Relaxed structures from a DFT study of Ni(CH2CHCH2) adsorbed on Ni(111)

They can include metastable forms and reference structures, such as a clean host or a free molecule. Learned potentials proposed many of the starting structures, and made any amorphous part.

A slab (C3H5Ni65, net moment 39.5 μB), relaxed in rev-vdW-DF2 with the first 32 atoms held:
73
Lattice="9.8909 0 0 -4.9455 8.5658 0 0 0 22.5" pbc="T T F"
Ni 0 0 6
Ni 2.473 0 6
Ni 4.946 0 6
Ni 7.418 0 6
Ni -1.236 2.141 6
Ni 1.236 2.141 6
Ni 3.709 2.141 6
Ni 6.182 2.141 6
Ni -2.473 4.283 6
Ni 0 4.283 6
Ni 2.473 4.283 6
Ni 4.946 4.283 6
Ni -3.709 6.424 6
Ni -1.236 6.424 6
Ni 1.236 6.424 6
Ni 3.709 6.424 6
Ni 0 1.428 8.019
Ni 2.473 1.428 8.019
Ni 4.946 1.428 8.019
Ni 7.418 1.428 8.019
Ni -1.236 3.569 8.019
Ni 1.236 3.569 8.019
Ni 3.709 3.569 8.019
Ni 6.182 3.569 8.019
Ni -2.473 5.71 8.019
Ni 0 5.71 8.019
Ni 2.473 5.71 8.019
Ni 4.946 5.71 8.019
Ni -3.709 7.852 8.019
Ni -1.236 7.852 8.019
Ni 1.236 7.852 8.019
Ni 3.709 7.852 8.019
Ni 1.23 0.7 10.049
Ni 3.716 0.712 10.027
Ni 6.202 0.698 10.047
Ni 8.663 0.702 10.038
Ni 7.418 2.849 10.018
Ni 0.012 2.853 10.016
Ni 2.475 2.856 10.023
Ni 4.934 2.861 10.001
Ni -1.24 4.985 10.045
Ni 1.24 4.997 10.026
Ni 6.189 4.983 10.034
Ni -2.468 7.133 10.026
Ni 0.001 7.134 10.029
Ni 4.949 7.131 10.043
Ni 3.712 5.016 10.053
Ni 2.481 7.15 10.061
Ni 1.26 2.141 12.02
Ni 3.7 2.134 12.021
Ni 6.113 2.141 11.974
Ni -1.177 2.164 11.982
Ni 0.015 4.278 12.034
Ni 2.471 4.273 12.027
Ni 4.945 4.268 12.026
Ni -3.66 6.377 12.006
Ni -1.233 6.401 12.035
Ni 1.213 6.408 12.014
Ni -2.451 8.548 12.024
Ni -0.006 8.548 12.03
Ni 7.419 4.226 12.092
Ni 3.702 6.41 12.101
Ni -4.907 8.55 12.086
Ni 7.43 0.018 12.155
C 3.818 7.796 13.717
Ni 7.436 1.877 13.829
H 3.796 6.695 13.981
H 4.863 8.149 13.958
C 2.846 8.533 14.568
H 1.891 8.022 14.741
C 8.144 1.022 15.443
H -0.699 1.324 15.547
H 7.491 1.249 16.292

A slab (C3H5Ni65, net moment 39.2 μB), relaxed in rev-vdW-DF2 with the first 32 atoms held:
73
Lattice="9.8909 0 0 -4.9455 8.5658 0 0 0 22.5" pbc="T T F"
Ni 0 0 6
Ni 2.473 0 6
Ni 4.946 0 6
Ni 7.418 0 6
Ni -1.236 2.141 6
Ni 1.236 2.141 6
Ni 3.709 2.141 6
Ni 6.182 2.141 6
Ni -2.473 4.283 6
Ni 0 4.283 6
Ni 2.473 4.283 6
Ni 4.946 4.283 6
Ni -3.709 6.424 6
Ni -1.236 6.424 6
Ni 1.236 6.424 6
Ni 3.709 6.424 6
Ni 0 1.428 8.019
Ni 2.473 1.428 8.019
Ni 4.946 1.428 8.019
Ni 7.418 1.428 8.019
Ni -1.236 3.569 8.019
Ni 1.236 3.569 8.019
Ni 3.709 3.569 8.019
Ni 6.182 3.569 8.019
Ni -2.473 5.71 8.019
Ni 0 5.71 8.019
Ni 2.473 5.71 8.019
Ni 4.946 5.71 8.019
Ni -3.709 7.852 8.019
Ni -1.236 7.852 8.019
Ni 1.236 7.852 8.019
Ni 3.709 7.852 8.019
Ni 1.237 0.714 10.026
Ni 3.714 0.713 10.028
Ni 6.191 0.716 10.021
Ni 8.657 0.712 10.032
Ni 0.003 2.854 10.032
Ni 2.479 2.852 10.04
Ni 4.947 2.852 10.038
Ni 7.42 2.854 10.034
Ni -1.234 4.989 10.021
Ni 1.239 4.997 10.038
Ni 3.712 4.995 10.035
Ni 6.185 4.997 10.038
Ni -2.469 7.134 10.029
Ni 0.003 7.136 10.034
Ni 2.474 7.136 10.038
Ni 4.952 7.134 10.04
Ni 2.449 0.014 12.02
Ni 4.962 0.006 12.034
Ni 7.419 0.001 12.029
Ni 9.885 0.003 12.03
Ni -1.236 2.142 12.033
Ni 1.231 2.146 12.03
Ni 6.185 2.139 12.03
Ni -2.469 4.282 12.03
Ni 0 4.283 12.029
Ni 2.476 4.282 12.036
Ni 4.947 4.282 12.034
Ni -1.233 6.408 12.035
Ni 3.711 6.422 12.036
Ni 3.712 2.134 12.053
Ni -3.701 6.425 12.053
Ni 1.237 6.424 12.051
Ni -1.278 7.878 13.868
H -2.82 6.275 15.45
C 4.278 0.363 15.481
H 4.269 1.454 15.451
C -1.875 6.82 15.48
H -0.979 6.212 15.645
H 0.31 8.464 15.646
C -1.862 8.213 15.728
H 2.137 0.188 15.819

A slab (C3H5Ni65, net moment 39.3 μB), relaxed in rev-vdW-DF2 with the first 32 atoms held:
73
Lattice="9.8909 0 0 -4.9455 8.5658 0 0 0 22.5" pbc="T T F"
Ni 0 0 6
Ni 2.473 0 6
Ni 4.946 0 6
Ni 7.418 0 6
Ni -1.236 2.141 6
Ni 1.236 2.141 6
Ni 3.709 2.141 6
Ni 6.182 2.141 6
Ni -2.473 4.283 6
Ni 0 4.283 6
Ni 2.473 4.283 6
Ni 4.946 4.283 6
Ni -3.709 6.424 6
Ni -1.236 6.424 6
Ni 1.236 6.424 6
Ni 3.709 6.424 6
Ni 0 1.428 8.019
Ni 2.473 1.428 8.019
Ni 4.946 1.428 8.019
Ni 7.418 1.428 8.019
Ni -1.236 3.569 8.019
Ni 1.236 3.569 8.019
Ni 3.709 3.569 8.019
Ni 6.182 3.569 8.019
Ni -2.473 5.71 8.019
Ni 0 5.71 8.019
Ni 2.473 5.71 8.019
Ni 4.946 5.71 8.019
Ni -3.709 7.852 8.019
Ni -1.236 7.852 8.019
Ni 1.236 7.852 8.019
Ni 3.709 7.852 8.019
Ni 1.237 0.701 10.041
Ni 3.716 0.714 10.027
Ni 6.188 0.729 10.047
Ni 8.665 0.7 10.034
Ni 0.009 2.85 10.021
Ni 2.479 2.852 10.027
Ni 7.425 2.852 10.04
Ni 1.24 4.993 10.03
Ni 3.73 4.982 10.039
Ni -2.464 7.13 10.018
Ni 0.002 7.135 10.024
Ni 2.464 7.139 10.006
Ni 4.953 7.128 10.013
Ni 4.957 2.873 10.065
Ni -1.248 4.979 10.054
Ni 6.195 4.974 10.065
Ni -1.188 2.09 11.996
Ni 1.248 2.119 12.028
Ni 3.699 2.126 12.017
Ni 0.029 4.269 12.023
Ni 2.469 4.268 12.024
Ni -1.216 6.427 12.014
Ni 1.226 6.423 12.023
Ni 3.642 6.443 11.961
Ni -3.652 6.452 11.991
Ni -2.454 8.564 12.033
Ni 0.003 8.562 12.029
Ni 2.472 8.555 12.03
Ni 6.191 2.124 12.065
Ni 4.955 8.521 12.086
Ni -2.417 4.249 12.172
Ni 4.934 4.306 12.186
Ni 4.892 6.147 13.808
C 6.459 3.527 13.987
H 6.345 2.422 14.073
C -2.104 4.046 14.125
C 5.256 4.307 14.304
H -1.306 3.337 14.371
H 4.398 3.704 14.632
H -1.982 5.038 14.572
H 5.494 5.086 15.127

A slab (C3H5Ni65, net moment 39.2 μB), relaxed in rev-vdW-DF2 with the first 32 atoms held:
73
Lattice="9.8909 0 0 -4.9455 8.5658 0 0 0 22.5" pbc="T T F"
Ni 0 0 6
Ni 2.473 0 6
Ni 4.946 0 6
Ni 7.418 0 6
Ni -1.236 2.141 6
Ni 1.236 2.141 6
Ni 3.709 2.141 6
Ni 6.182 2.141 6
Ni -2.473 4.283 6
Ni 0 4.283 6
Ni 2.473 4.283 6
Ni 4.946 4.283 6
Ni -3.709 6.424 6
Ni -1.236 6.424 6
Ni 1.236 6.424 6
Ni 3.709 6.424 6
Ni 0 1.428 8.019
Ni 2.473 1.428 8.019
Ni 4.946 1.428 8.019
Ni 7.418 1.428 8.019
Ni -1.236 3.569 8.019
Ni 1.236 3.569 8.019
Ni 3.709 3.569 8.019
Ni 6.182 3.569 8.019
Ni -2.473 5.71 8.019
Ni 0 5.71 8.019
Ni 2.473 5.71 8.019
Ni 4.946 5.71 8.019
Ni -3.709 7.852 8.019
Ni -1.236 7.852 8.019
Ni 1.236 7.852 8.019
Ni 3.709 7.852 8.019
Ni 1.236 0.711 10.031
Ni 3.715 0.71 10.03
Ni 6.184 0.711 10.038
Ni 8.66 0.71 10.04
Ni 0.003 2.852 10.035
Ni 2.476 2.851 10.034
Ni 4.949 2.851 10.034
Ni 7.422 2.856 10.041
Ni -1.234 4.991 10.03
Ni 1.238 4.995 10.033
Ni 3.713 4.994 10.034
Ni 6.186 4.992 10.031
Ni -2.465 7.138 10.025
Ni 0.004 7.138 10.03
Ni 2.474 7.137 10.034
Ni 4.947 7.138 10.03
Ni 2.477 0.023 12.035
Ni -1.234 2.138 12.037
Ni 1.237 2.14 12.034
Ni 3.712 2.139 12.032
Ni 6.184 2.138 12.037
Ni -2.47 4.285 12.049
Ni 0.004 4.277 12.033
Ni 2.474 4.279 12.033
Ni 4.943 4.272 12.031
Ni -1.209 6.408 12.032
Ni 1.241 6.421 12.032
Ni 3.702 6.421 12.031
Ni 6.152 6.403 12.013
Ni -4.939 8.561 12.048
Ni -0.002 8.56 12.042
Ni 2.474 8.564 12.036
Ni -2.517 7.101 13.854
H 0.881 0.132 15.438
H -1.925 4.953 15.429
C -1.915 6.043 15.466
C -3.121 8.152 15.471
H 2.72 0.192 15.648
H -0.939 6.507 15.642
C -3.111 6.758 15.708
H 5.833 6.217 15.79

A slab (C3H5Ni65, net moment 39.5 μB), relaxed in rev-vdW-DF2 with the first 32 atoms held:
73
Lattice="9.8909 0 0 -4.9455 8.5658 0 0 0 22.5" pbc="T T F"
Ni 0 0 6
Ni 2.473 0 6
Ni 4.946 0 6
Ni 7.418 0 6
Ni -1.236 2.141 6
Ni 1.236 2.141 6
Ni 3.709 2.141 6
Ni 6.182 2.141 6
Ni -2.473 4.283 6
Ni 0 4.283 6
Ni 2.473 4.283 6
Ni 4.946 4.283 6
Ni -3.709 6.424 6
Ni -1.236 6.424 6
Ni 1.236 6.424 6
Ni 3.709 6.424 6
Ni 0 1.428 8.019
Ni 2.473 1.428 8.019
Ni 4.946 1.428 8.019
Ni 7.418 1.428 8.019
Ni -1.236 3.569 8.019
Ni 1.236 3.569 8.019
Ni 3.709 3.569 8.019
Ni 6.182 3.569 8.019
Ni -2.473 5.71 8.019
Ni 0 5.71 8.019
Ni 2.473 5.71 8.019
Ni 4.946 5.71 8.019
Ni -3.709 7.852 8.019
Ni -1.236 7.852 8.019
Ni 1.236 7.852 8.019
Ni 3.709 7.852 8.019
Ni 1.246 0.706 10.049
Ni 3.699 0.704 10.043
Ni 6.191 0.714 10.028
Ni -0.003 2.85 10.024
Ni 7.413 2.847 10.04
Ni 2.474 2.853 10.012
Ni 4.954 2.852 10.03
Ni -1.239 4.991 10.028
Ni 1.239 4.991 10.028
Ni 3.718 4.991 10.027
Ni -2.467 7.146 10.049
Ni 0.006 7.128 10.007
Ni 2.479 7.138 10.026
Ni 4.957 7.138 10.04
Ni 8.675 0.703 10.053
Ni 6.188 5.012 10.053
Ni 8.646 2.148 12.032
Ni 1.231 2.187 12.001
Ni 3.71 2.2 12.007
Ni 0.001 4.279 12.03
Ni 2.476 4.288 12.027
Ni 4.956 4.284 12.034
Ni 7.425 4.266 12.034
Ni -1.196 6.399 12.008
Ni 1.252 6.408 12.025
Ni 3.694 6.405 12.008
Ni 0.05 8.519 11.977
Ni 2.481 8.562 12.031
Ni -0.002 0.009 12.087
Ni 2.474 0.018 12.142
Ni 6.159 2.121 12.076
Ni -3.68 6.408 12.082
C -3.704 7.933 13.715
Ni 4.004 0.767 13.848
H -4.768 8.277 13.916
H -3.67 6.85 14.012
C 2.148 0.185 14.565
H 1.728 1.164 14.833
H -1.405 7.224 15.256
C -1.703 8.275 15.325
H 3.519 0.23 16.248
